Relaxed point defects in Gd2O3 (C2/m)

Each is one defect in a periodic cell, named by the atoms that it adds and removes. Nearby atoms may have rearranged, and its site needn't be the most stable one. Unless it was free, the lattice is the bulk crystal's, which may come from another functional.

One interstitial O atom (Gd24O37), relaxed in r2SCAN with the lattice free:
61
Lattice="-0.026 -7.1623 0.0307 1.5452 0.0429 -8.6349 15.6692 -10.6483 -8.6084" pbc="T T T"
Gd 16.514 -12.448 -15.7
Gd 16.191 -16.102 -15.432
O 16.267 -14.175 -14.269
O 16.267 -10.795 -14.248
O 13.973 -8.884 -14.157
O 13.616 -12.461 -13.948
Gd 11.274 -12.466 -13.032
Gd 11.247 -8.887 -13.027
Gd 14.509 -14.225 -12.807
Gd 14.488 -10.67 -12.818
O 12.033 -14.255 -11.881
O 12.033 -10.678 -11.855
O 9.476 -12.489 -11.561
O 9.515 -8.885 -11.586
O 14.204 -16.056 -11.101
O 14.372 -12.46 -11.058
O 7.198 -10.639 -11.063
O 7.188 -7.145 -11.082
Gd 9.336 -10.685 -10.238
Gd 9.302 -7.091 -10.225
Gd 13.065 -14.287 -9.827
Gd 13.188 -10.721 -9.8
Gd 6.111 -8.89 -9.784
Gd 6.09 -5.315 -9.826
O 11.081 -10.731 -8.864
O 4.042 -5.315 -8.879
O 11.046 -14.276 -8.845
O 4.086 -8.865 -8.815
O 15.06 -14.689 -8.596
O 15.654 -10.669 -8.62
O 8.579 -8.904 -8.618
O 8.592 -5.323 -8.633
O 2.099 -3.119 -8.64
O 13.116 -12.494 -8.357
O 13.072 -8.943 -8.421
O 6.078 -7.078 -8.372
O 6.112 -3.532 -8.391
Gd 11.048 -8.918 -7.452
Gd 11.069 -12.493 -7.41
Gd 3.97 -7.087 -7.436
Gd 4.093 -3.521 -7.409
Gd 7.857 -10.717 -7.011
Gd 7.823 -7.124 -6.998
O 9.971 -10.663 -6.154
O 9.96 -7.169 -6.174
O 2.787 -5.348 -6.178
O 2.955 -1.753 -6.135
O 7.644 -8.924 -5.65
O 7.682 -5.32 -5.675
O 5.125 -7.13 -5.382
O 5.125 -3.554 -5.355
Gd 2.67 -7.138 -4.419
Gd 2.649 -3.583 -4.429
Gd 5.912 -8.921 -4.209
Gd 5.884 -5.342 -4.204
O 3.543 -5.347 -3.288
O 3.185 -8.924 -3.079
O 0.892 -7.014 -2.988
O 0.892 -3.633 -2.967
Gd 0.967 -1.706 -1.804
Gd 0.645 -5.36 -1.537
